Relaxed crystal structures

Ce3TiBi5 (P63/mcm), relaxed in r2SCAN+rVV10:
{"group": "P6_3/mcm", "cell": {"a": 9.627, "c": 6.423}, "sites": [["Ce", "6g", 0.3829, 0, 0.25], ["Ti", "2b", 0, 0, 0], ["Bi", "4d", "1/3", "2/3", 0], ["Bi", "6g", 0.7469, 0, 0.25]]}

Y3TiBi5 (P63/mcm), relaxed in r2SCAN+rVV10:
{"group": "P6_3/mcm", "cell": {"a": 9.424, "c": 6.324}, "sites": [["Y", "6g", 0.3811, 0, 0.25], ["Ti", "2b", 0, 0, 0], ["Bi", "4d", "1/3", "2/3", 0], ["Bi", "6g", 0.7406, 0, 0.25]]}

La3TiAs5 (P63/mcm), relaxed in r2SCAN+rVV10:
{"group": "P6_3/mcm", "cell": {"a": 8.969, "c": 5.953}, "sites": [["La", "6g", 0.3814, 0, 0.25], ["Ti", "2b", 0, 0, 0], ["As", "4d", "1/3", "2/3", 0], ["As", "6g", 0.7583, 0, 0.25]]}

Ac3TiBi5 (P63/mcm), relaxed in r2SCAN+rVV10:
{"group": "P6_3/mcm", "cell": {"a": 10.028, "c": 6.608}, "sites": [["Ac", "6g", 0.3805, 0, 0.25], ["Ti", "2b", 0, 0, 0], ["Bi", "4d", "1/3", "2/3", 0], ["Bi", "6g", 0.7567, 0, 0.25]]}

Gd3TiBi5 (P63/mcm), relaxed in r2SCAN+rVV10:
{"group": "P6_3/mcm", "cell": {"a": 9.465, "c": 6.337}, "sites": [["Gd", "6g", 0.3817, 0, 0.25], ["Ti", "2b", 0, 0, 0], ["Bi", "4d", "1/3", "2/3", 0], ["Bi", "6g", 0.7422, 0, 0.25]]}
